Relaxed structures from a DFT study of the aqueous oxidation of the Ge-Sn bond of GeH2(OH)-SnH3 (a cluster model of GeSn) by H2O2; 3 further explicit waters, one-step oxidation

They can include metastable forms and fragments. Learned potentials proposed many of the starting structures.

The reactants' complex (1 Ge, 14 H, 6 O and 1 Sn atoms, singlet), relaxed in B3LYP-D4 in a continuum of water:
22
pbc="F F F"
O -0.649 1.431 1.109
Ge -2.341 1.005 0.527
Sn -2.389 -1.477 -0.306
O 2.304 2.087 -0.01
O 1.067 2.112 -0.752
O 1.072 -0.265 -2.214
O 0.677 -0.774 2.048
O 2.548 -0.653 0.033
H -0.199 0.641 1.506
H -2.594 2.053 -0.573
H -3.283 1.265 1.723
H -4.006 -1.979 -0.585
H -1.518 -1.65 -1.776
H -1.686 -2.518 0.863
H 0.095 -1.533 1.885
H 0.377 1.901 -0.044
H 0.975 0.629 -1.811
H 2.514 1.117 0.038
H 1.378 -0.839 1.357
H 0.193 -0.672 -2.132
H 2.083 -0.736 -0.837
H 3.38 -1.144 -0.047

The products' complex (1 Ge, 14 H, 6 O and 1 Sn atoms, singlet), relaxed in B3LYP-D4 in a continuum of water:
22
pbc="F F F"
O -1.223 0.997 1.329
Ge -0.107 -0.091 2.257
Sn 2.715 -0.499 0.334
O 0.873 -0.994 1.062
O -0.678 -1.736 -1.071
O -2.941 -0.565 -0.126
O 0.255 0.352 -2.658
O -0.089 2.308 -0.772
H -1.922 0.467 0.865
H -0.947 -1.119 3.023
H 0.774 0.857 3.079
H 2.726 1.202 0.224
H 2.739 -1.317 -1.159
H 3.804 -1.123 1.491
H -0.118 -1.558 -0.274
H -0.37 -1.051 -1.711
H -3.442 -1.211 0.395
H -2.177 -1.075 -0.509
H 1.213 0.226 -2.739
H 0.152 1.086 -2
H -0.728 2.98 -1.053
H -0.507 1.865 0.012
